Relaxed structures: R-3m Sb2Te3(0001) on Fd-3m Si(111)

7 cells of Sb2Te3(0001) on 9 of Si(111), with [1-540] along [10-1]; the film is strained by +1.7% and +1.7% in the plane and −2.1% along its normal. The learned potential PET-MAD placed the film on the substrate, for up to three pairs of terminations. DFT then relaxed up to 6 Å on each side of the interface, with the rest of the substrate held and the rest of the film rigid, and the same atoms of each slab alone.

The strained slab of R-3m Sb2Te3(0001) alone (42 Sb and 63 Te atoms), relaxed in r2SCAN+rVV10:
105
Lattice="11.5209 0 0 -5.7604 9.9774 0 0 0 40.96" pbc="T T F"
Te 7.896 1.415 6.711
Te 0.488 2.84 6.712
Te 4.602 4.266 6.713
Te -2.801 5.691 6.712
Te 1.312 7.119 6.711
Te 5.428 8.542 6.71
Te -1.979 9.967 6.709
Sb 1.313 0.466 8.372
Sb 5.428 1.891 8.373
Sb 9.541 3.317 8.373
Sb 2.135 4.744 8.372
Sb 6.25 6.169 8.373
Sb -1.156 7.594 8.373
Sb 2.959 9.018 8.372
Te 10.362 0.941 10.319
Te 2.956 2.367 10.319
Te 7.069 3.793 10.319
Te -0.336 5.218 10.318
Te 3.778 6.644 10.321
Te -3.628 8.069 10.32
Te 0.487 9.493 10.32
Sb 7.893 1.416 12.257
Sb 0.487 2.841 12.257
Sb 4.601 4.266 12.257
Sb -2.805 5.692 12.257
Sb 1.31 7.117 12.257
Sb 5.424 8.543 12.257
Sb -1.982 9.968 12.257
Te 1.308 0.466 13.925
Te 5.423 1.891 13.925
Te 9.537 3.316 13.925
Te 2.131 4.742 13.925
Te 6.246 6.167 13.925
Te -1.161 7.592 13.925
Te 2.954 9.018 13.925
Te 10.361 0.94 16.871
Te 2.954 2.365 16.871
Te 7.069 3.79 16.871
Te -0.337 5.216 16.871
Te 3.777 6.641 16.871
Te -3.629 8.066 16.871
Te 0.486 9.492 16.871
Sb 7.892 1.416 18.538
Sb 0.486 2.841 18.538
Sb 4.6 4.266 18.538
Sb -2.806 5.692 18.538
Sb 1.309 7.117 18.538
Sb 5.423 8.542 18.538
Sb -1.983 9.968 18.538
Te 1.309 0.465 20.48
Te 5.423 1.89 20.48
Te 9.538 3.316 20.48
Te 2.132 4.741 20.48
Te 6.246 6.166 20.48
Te -1.16 7.591 20.48
Te 2.955 9.017 20.48
Sb 10.362 0.941 22.423
Sb 2.955 2.366 22.423
Sb 7.07 3.791 22.423
Sb -0.336 5.217 22.423
Sb 3.779 6.642 22.423
Sb -3.628 8.067 22.423
Sb 0.487 9.493 22.423
Te 7.891 1.416 24.09
Te 0.485 2.841 24.09
Te 4.6 4.266 24.09
Te -2.807 5.692 24.09
Te 1.308 7.117 24.09
Te 5.423 8.543 24.09
Te -1.984 9.968 24.09
Te 1.308 0.464 27.037
Te 5.423 1.89 27.037
Te 9.538 3.315 27.037
Te 2.131 4.74 27.037
Te 6.246 6.166 27.037
Te -1.16 7.591 27.037
Te 2.954 9.017 27.037
Sb 10.361 0.94 28.703
Sb 2.955 2.366 28.703
Sb 7.069 3.791 28.703
Sb -0.337 5.216 28.703
Sb 3.777 6.642 28.703
Sb -3.629 8.067 28.703
Sb 0.486 9.492 28.703
Te 7.891 1.415 30.641
Te 0.485 2.84 30.641
Te 4.6 4.266 30.641
Te -2.807 5.691 30.641
Te 1.308 7.116 30.641
Te 5.423 8.542 30.641
Te -1.984 9.967 30.641
Sb 1.31 0.466 32.588
Sb 5.425 1.892 32.588
Sb 9.54 3.317 32.588
Sb 2.133 4.742 32.588
Sb 6.248 6.168 32.588
Sb -1.158 7.593 32.588
Sb 2.956 9.018 32.588
Te 10.363 0.941 34.251
Te 2.957 2.366 34.251
Te 7.072 3.792 34.251
Te -0.335 5.217 34.251
Te 3.78 6.642 34.251
Te -3.626 8.068 34.251
Te 0.488 9.493 34.251
